Relaxed point defects in B12Si2Mg (Pbam)

Each is one defect in a periodic cell, named by the atoms that it adds and removes. Nearby atoms may have rearranged, and its site needn't be the most stable one. Unless it was free, the lattice is the bulk crystal's, which may come from another functional.

One interstitial Mg atom (B192Mg17Si32, charge +2), loosely relaxed in r2SCAN:
241
Lattice="11.0037 -8.4234 0 -11.0037 -8.4234 0 0 -8.4234 -12.1833" pbc="T T T"
Si -1.801 -22.104 -12.176
B 6.573 -19.824 -12.181
B 1.063 -18.115 -12.18
B -9.335 -16.344 -12.174
B -3.839 -13.108 -12.18
Mg -1.916 -11.298 -12.175
Mg -7.419 -18.2 -12.072
Mg -3.581 -15.518 -12.139
Mg 2.264 -22.422 -11.293
B 0.415 -23.869 -11.196
B -5.925 -19.688 -11.185
B 5.064 -19.685 -11.192
B -0.441 -18.229 -11.182
B 0.408 -15.473 -11.194
B -5.074 -14.019 -11.179
B 5.915 -14.023 -11.189
B -0.425 -9.793 -11.204
B 0.858 -17.116 -10.734
B -0.888 -16.586 -10.729
B -6.381 -12.912 -10.735
B 4.629 -12.898 -10.75
B -4.635 -12.375 -10.728
B 6.371 -12.38 -10.733
B 0.867 -8.676 -10.736
B -0.875 -8.148 -10.738
B -0.884 -12.9 -10.562
B 0.851 -12.361 -10.561
B -0.9 -21.324 -10.527
B 0.82 -20.77 -10.526
B -4.637 -17.129 -10.542
B 6.359 -17.125 -10.55
B -6.364 -16.584 -10.549
B 4.623 -16.585 -10.547
B -0.474 -19.637 -10.066
B -5.951 -18.268 -10.072
B 5.042 -18.266 -10.086
B -5.055 -15.443 -10.077
B 5.943 -15.442 -10.084
B 0.422 -14.047 -10.104
B -0.462 -11.216 -10.098
B 0.378 -22.467 -10.033
B -1.168 -13.933 -9.163
Si 3.658 -13.607 -9.183
B 1.647 -13.1 -9.158
B -1.7 -12.158 -9.156
B 1.107 -11.323 -9.154
B 1.646 -21.523 -9.12
B -1.7 -20.581 -9.124
Si -3.654 -20.091 -9.14
B 1.107 -19.746 -9.126
B -4.377 -18.157 -9.135
Si 1.843 -17.808 -9.139
B -7.189 -17.327 -9.144
B 3.815 -17.327 -9.137
B -3.829 -16.386 -9.134
B 7.175 -16.386 -9.145
Si -1.872 -15.878 -9.137
Si 9.131 -15.878 -9.142
B -6.638 -15.561 -9.142
B 4.366 -15.56 -9.136
B 9.836 -13.933 -9.113
Si -7.348 -13.608 -9.099
Si -3.654 -11.667 -9.142
B -4.376 -9.733 -9.147
Si 1.843 -9.385 -9.141
B -0.463 -19.638 -8.181
B 5.055 -18.269 -8.211
B -5.061 -15.444 -8.195
B 5.95 -15.443 -8.202
B -10.582 -14.046 -8.174
B 0.378 -14.043 -8.244
B -0.474 -11.213 -8.213
B 5.042 -9.844 -8.196
B -0.9 -12.901 -7.75
B 0.82 -12.347 -7.752
B -0.885 -21.323 -7.715
B 0.849 -20.784 -7.718
B -4.645 -17.127 -7.731
B 6.367 -17.129 -7.739
B -6.381 -16.585 -7.732
B 4.641 -16.584 -7.731
B 6.369 -12.375 -7.553
B 0.868 -17.1 -7.543
B -0.875 -16.572 -7.541
B -6.374 -12.899 -7.531
B 4.624 -12.913 -7.545
B -4.632 -12.381 -7.55
B 0.859 -8.694 -7.546
B -0.888 -8.163 -7.549
B -0.425 -18.216 -7.075
B 0.416 -15.445 -7.081
B -5.089 -14.024 -7.091
B 5.932 -14.02 -7.099
B -5.923 -11.265 -7.097
B 5.064 -11.262 -7.089
B -0.441 -9.805 -7.097
B 0.409 -7.05 -7.085
Mg 2.265 -14 -6.985
Mg 3.574 -18.201 -6.241
B 1.083 -18.074 -6.089
Si -3.726 -17.9 -6.092
B -1.664 -17.306 -6.086
B 1.669 -16.344 -6.102
Si 3.736 -15.813 -6.063
B -1.08 -15.592 -6.083
Mg -3.61 -15.51 -6.074
Mg -9.108 -13.989 -6.056
B -6.595 -13.885 -6.09
B 4.453 -13.895 -6.087
Si -1.802 -13.682 -6.102
Si 9.209 -13.688 -6.085
B -3.854 -13.112 -6.092
B 7.164 -13.108 -6.099
B -7.178 -12.172 -6.094
B 3.831 -12.188 -6.091
Si 1.756 -11.669 -6.061
Si -9.23 -11.585 -6.086
B -4.435 -11.403 -6.094
B 6.572 -11.4 -6.1
Mg -1.918 -11.295 -6.085
Mg 9.087 -11.297 -6.105
Mg 3.539 -9.785 -6.087
B 1.063 -9.692 -6.1
Si -3.729 -9.483 -6.095
B -1.677 -8.896 -6.096
B 1.647 -7.968 -6.093
Si 3.704 -7.388 -6.093
B -1.091 -7.19 -6.091
Mg -3.58 -7.094 -6.133
B -0.43 -18.216 -5.084
B 0.431 -15.427 -5.106
B -5.096 -14.018 -5.091
B 5.938 -14.022 -5.096
B -5.947 -11.256 -5.104
B 5.073 -11.257 -5.106
B -0.441 -9.808 -5.099
B 0.406 -7.058 -5.094
B 4.638 -12.902 -4.658
B 0.873 -17.094 -4.64
B -0.88 -16.571 -4.635
B -6.393 -12.901 -4.64
B -4.648 -12.375 -4.641
B 6.373 -12.375 -4.643
B 0.859 -8.7 -4.644
B -0.89 -8.17 -4.639
B -0.899 -12.898 -4.457
B 0.833 -12.358 -4.451
B -4.641 -8.702 -4.456
B 6.359 -8.701 -4.453
B -6.364 -8.164 -4.451
B 4.625 -8.161 -4.455
B -0.883 -4.489 -4.452
B 0.85 -3.955 -4.458
B -5.064 -15.441 -3.988
B 0.4 -14.009 -4
B -0.476 -11.22 -3.991
B 10.539 -11.228 -3.992
B -5.964 -9.843 -4.004
B 5.043 -9.842 -3.992
B -5.051 -7.014 -3.993
B 0.432 -5.636 -3.989
B -4.388 -9.736 -3.05
Si -1.876 -15.87 -3.048
Mg 1.953 -15.498 -3.048
B 4.386 -15.549 -3.047
B -1.17 -13.926 -3.047
Si 3.666 -13.501 -3.049
B 1.643 -13.068 -3.047
B -1.709 -12.161 -3.049
Si -3.667 -11.672 -3.049
Si 7.35 -11.669 -3.048
B 1.091 -11.315 -3.049
B 6.624 -9.732 -3.049
Si -9.142 -9.53 -3.049
Si 1.843 -9.392 -3.048
B -7.182 -8.908 -3.049
B 3.811 -8.904 -3.049
B -3.833 -7.959 -3.048
B 7.171 -7.96 -3.048
Si -1.872 -7.463 -3.048
B 4.359 -7.13 -3.048
B -1.15 -5.521 -3.047
Si 3.632 -5.189 -3.049
B 1.665 -4.703 -3.047
B -1.694 -3.744 -3.049
B 1.096 -2.963 -3.049
B 0.4 -14.008 -2.095
B -0.477 -11.219 -2.106
B -5.963 -9.844 -2.096
B 5.043 -9.843 -2.107
B -5.051 -7.015 -2.102
B 5.939 -7.019 -2.108
B 0.431 -5.636 -2.106
B -0.465 -2.804 -2.105
B -0.9 -12.897 -1.638
B 0.833 -12.357 -1.645
B -4.641 -8.703 -1.643
B 6.359 -8.703 -1.645
B -6.364 -8.165 -1.645
B 4.625 -8.161 -1.642
B -0.883 -4.488 -1.644
B 0.85 -3.954 -1.638
B 0.874 -17.093 -1.456
B -0.879 -16.571 -1.46
B -6.391 -12.902 -1.457
B -4.646 -12.377 -1.458
B 6.374 -12.376 -1.454
B 0.86 -8.7 -1.453
B -0.889 -8.169 -1.456
B 4.639 -12.903 -1.438
B 0.432 -15.427 -0.989
B -5.943 -11.259 -0.996
B 5.075 -11.258 -0.992
B -0.44 -9.808 -0.998
B 0.406 -7.057 -1.001
B -5.065 -5.599 -1
B 5.909 -5.596 -1.005
B -0.428 -1.369 -1.012
B -1.08 -15.592 -0.012
B -3.854 -13.112 -0.004
B 3.831 -12.187 -0.007
Si 1.756 -11.67 -0.035
B -4.434 -11.403 -0.005
Mg -1.917 -11.295 -0.012
Mg 3.54 -9.784 -0.019
Si -3.73 -9.481 -0.003
Si 7.278 -9.476 -0.005
B -1.677 -8.896 -0.001
B 9.34 -8.883 -0.011
B 1.647 -7.967 -0.002
Si -7.269 -7.387 -0.032
Si 3.704 -7.389 -0.003
B -1.092 -7.189 -0.003
Mg 7.394 -7.086 -0.021
Mg 1.895 -5.564 -0.041
B -6.551 -5.471 -0.009
B 4.409 -5.461 -0.007
Si -1.793 -5.261 -0.011
B 3.827 -3.749 -0.005
Si 1.775 -3.161 -0.01
B 1.085 -1.226 -0.007

One Mg vacancy (B192Mg15Si32, charge -2), relaxed in r2SCAN:
239
Lattice="11.0037 -8.4234 0 -11.0037 -8.4234 0 0 -8.4234 -12.1833" pbc="T T T"
Mg -3.608 -15.51 -12.182
Mg 7.442 -15.505 -12.181
B 0.455 -23.843 -11.199
B -5.931 -19.676 -11.19
B 5.085 -19.681 -11.196
B -0.409 -18.244 -11.188
B 0.433 -15.482 -11.186
B -5.067 -14.011 -11.195
B 5.926 -14.017 -11.187
B -0.419 -9.793 -11.184
B 0.883 -17.132 -10.739
B -0.862 -16.597 -10.731
B -6.368 -12.902 -10.738
B 4.627 -12.9 -10.732
B -4.621 -12.372 -10.732
B 6.373 -12.373 -10.732
B 0.876 -8.663 -10.739
B -0.858 -8.146 -10.735
B -6.38 -16.56 -10.564
B -0.856 -21.338 -10.533
B 0.866 -20.807 -10.536
B -4.638 -17.119 -10.547
B 6.37 -17.121 -10.543
B 4.638 -16.582 -10.542
B -0.857 -12.91 -10.544
B 0.874 -12.363 -10.545
B 0.453 -22.485 -10.078
B -0.443 -19.658 -10.072
B -5.955 -18.251 -10.085
B 5.056 -18.264 -10.084
B -5.05 -15.435 -10.086
B 5.953 -15.439 -10.078
B 0.459 -14.051 -10.079
B -0.443 -11.222 -10.081
Si -7.366 -13.601 -9.152
B 1.671 -21.537 -9.138
B -1.681 -20.59 -9.133
Si -3.644 -20.091 -9.139
B 1.122 -19.764 -9.135
B -4.374 -18.152 -9.142
Si 1.86 -17.827 -9.137
B -7.18 -17.31 -9.144
B 3.824 -17.323 -9.138
B -3.821 -16.38 -9.141
B 7.185 -16.379 -9.137
Si -1.853 -15.886 -9.143
Si 9.149 -15.877 -9.142
B -6.63 -15.539 -9.143
B 4.373 -15.548 -9.137
B -1.123 -13.943 -9.14
B 9.872 -13.937 -9.126
Si 3.646 -13.607 -9.138
B 1.684 -13.105 -9.137
B -1.674 -12.168 -9.141
Si -3.639 -11.669 -9.138
B 1.136 -11.33 -9.139
B -4.368 -9.728 -9.137
Si 1.856 -9.383 -9.146
B -0.454 -19.649 -8.189
B 5.055 -18.261 -8.197
B -5.05 -15.437 -8.2
B 5.953 -15.439 -8.195
B -10.564 -14.048 -8.196
B 0.456 -14.047 -8.193
B -0.446 -11.228 -8.197
B 5.052 -9.833 -8.201
B -0.875 -21.329 -7.723
B 0.863 -20.788 -7.73
B -4.633 -17.121 -7.735
B 6.371 -17.122 -7.732
B -6.367 -16.573 -7.737
B 4.635 -16.578 -7.732
B -0.864 -12.911 -7.735
B 0.873 -12.365 -7.733
B -6.379 -12.902 -7.553
B 0.878 -17.11 -7.547
B -0.87 -16.586 -7.547
B 4.629 -12.9 -7.545
B -4.626 -12.374 -7.547
B 6.377 -12.374 -7.548
B 0.873 -8.688 -7.548
B -0.877 -8.163 -7.547
B -0.419 -18.225 -7.092
B 0.427 -15.468 -7.089
B -5.08 -14.015 -7.093
B 5.925 -14.015 -7.091
B -5.923 -11.26 -7.092
B 5.081 -11.258 -7.093
B -0.422 -9.804 -7.092
B 0.415 -7.047 -7.092
Mg -9.104 -13.973 -6.154
Mg 3.599 -18.185 -6.083
B 1.079 -18.085 -6.091
Si -3.715 -17.902 -6.094
B -1.66 -17.319 -6.094
B 1.66 -16.378 -6.089
Si 3.718 -15.796 -6.09
B -1.079 -15.613 -6.094
Mg -3.6 -15.511 -6.092
B -6.579 -13.873 -6.093
B 4.425 -13.873 -6.089
Si -1.786 -13.689 -6.098
Si 9.218 -13.689 -6.085
B -3.841 -13.107 -6.093
B 7.163 -13.107 -6.089
B -7.162 -12.167 -6.094
B 3.842 -12.167 -6.091
Si -9.22 -11.584 -6.09
Si 1.784 -11.585 -6.094
B -4.423 -11.4 -6.092
B 6.581 -11.4 -6.093
Mg -1.896 -11.302 -6.074
Mg 9.108 -11.302 -6.111
Mg 3.599 -9.762 -6.104
B 1.079 -9.661 -6.094
Si -3.715 -9.479 -6.09
B -1.66 -8.896 -6.092
B 1.66 -7.954 -6.093
Si 3.718 -7.373 -6.093
B -1.079 -7.189 -6.089
Mg -3.6 -7.088 -6.089
Mg 1.9 -13.973 -6.028
B -0.423 -18.228 -5.092
B 0.414 -15.471 -5.091
B -5.08 -14.015 -5.092
B 5.923 -14.014 -5.089
B -5.924 -11.258 -5.091
B 5.079 -11.259 -5.092
B -0.42 -9.802 -5.093
B 0.426 -7.045 -5.094
B 0.872 -17.111 -4.636
B -0.878 -16.587 -4.636
B -6.375 -12.9 -4.638
B 4.624 -12.902 -4.63
B -4.628 -12.373 -4.637
B 6.376 -12.373 -4.637
B 0.877 -8.687 -4.637
B -0.871 -8.162 -4.636
B -0.874 -12.907 -4.46
B 0.863 -12.365 -4.454
B 6.372 -8.698 -4.452
B 4.636 -8.154 -4.451
B 0.873 -3.942 -4.451
B -4.633 -8.697 -4.449
B -6.366 -8.149 -4.446
B -0.864 -4.489 -4.448
B -5.051 -15.439 -3.988
B 0.44 -14.048 -3.987
B -0.454 -11.227 -3.996
B 10.558 -11.228 -3.988
B -5.952 -9.832 -3.984
B 5.055 -9.837 -3.988
B -5.049 -7.013 -3.982
B 0.456 -5.625 -3.989
B -1.132 -13.937 -3.056
B -1.681 -12.167 -3.052
B 1.122 -11.341 -3.051
Si -1.854 -15.877 -3.041
B 4.374 -15.539 -3.039
Si 3.637 -13.601 -3.031
B 1.671 -13.113 -3.045
Si -3.644 -11.667 -3.045
Si 7.365 -11.669 -3.046
B -9.868 -11.33 -3.046
B -4.374 -9.728 -3.043
B 6.636 -9.728 -3.048
Si -9.148 -9.383 -3.038
Si 1.86 -9.404 -3.047
B -7.18 -8.887 -3.041
B 3.824 -8.9 -3.047
B -3.821 -7.957 -3.041
B 7.185 -7.956 -3.046
Si -1.853 -7.463 -3.04
B 4.373 -7.125 -3.045
B -1.123 -5.52 -3.042
Si 3.646 -5.183 -3.045
B 1.684 -4.682 -3.045
B -1.674 -3.744 -3.044
B 0.453 -14.061 -2.105
B -0.443 -11.234 -2.113
B -5.956 -9.828 -2.099
B 5.055 -9.841 -2.101
B -5.05 -7.013 -2.096
B 5.953 -7.016 -2.104
B 0.458 -5.627 -2.103
B -0.444 -2.798 -2.103
B -0.857 -12.914 -1.651
B 0.865 -12.383 -1.648
B -4.639 -8.696 -1.637
B 6.37 -8.698 -1.641
B 4.637 -8.16 -1.64
B -6.381 -8.137 -1.618
B -0.858 -4.486 -1.638
B 0.873 -3.939 -1.639
B -6.375 -12.9 -1.451
B -4.63 -12.373 -1.453
B 6.384 -12.372 -1.452
B -0.861 -8.174 -1.451
B 0.877 -17.086 -1.445
B -0.857 -16.57 -1.448
B 4.637 -12.903 -1.444
B 0.884 -8.708 -1.446
B 0.456 -15.419 -0.984
B -5.93 -11.253 -0.994
B 5.086 -11.258 -0.988
B -0.408 -9.82 -0.996
B 0.434 -7.059 -0.997
B -5.066 -5.588 -0.987
B 5.927 -5.594 -0.996
B -0.418 -1.369 -1
B -1.054 -15.601 0
Si -1.762 -13.688 0
B -3.833 -13.106 0.001
B 3.85 -12.191 -0.001
Si 1.807 -11.799 0
B -4.424 -11.398 -0.001
B 6.593 -11.393 -0.001
Mg -1.878 -11.31 0
Mg 3.499 -9.838 -0.002
Mg -7.408 -9.688 -0.001
B 1.102 -9.737 -0.001
Si -3.706 -9.482 0
Si 7.291 -9.47 -0.001
B -1.651 -8.902 -0.001
B 9.349 -8.889 -0.001
B 1.666 -7.978 0
B -9.342 -7.914 0
Si 3.719 -7.403 0
Si -7.376 -7.291 0
B -1.069 -7.192 0
Mg 1.914 -5.552 0
B -6.574 -5.462 0.001
B 4.424 -5.461 0.001
Si -1.776 -5.264 0
B -3.823 -4.674 0.001
B 3.838 -3.741 -0.001
Si 1.794 -3.149 0
Mg -1.896 -2.867 -0.001
B 1.081 -1.22 -0.001
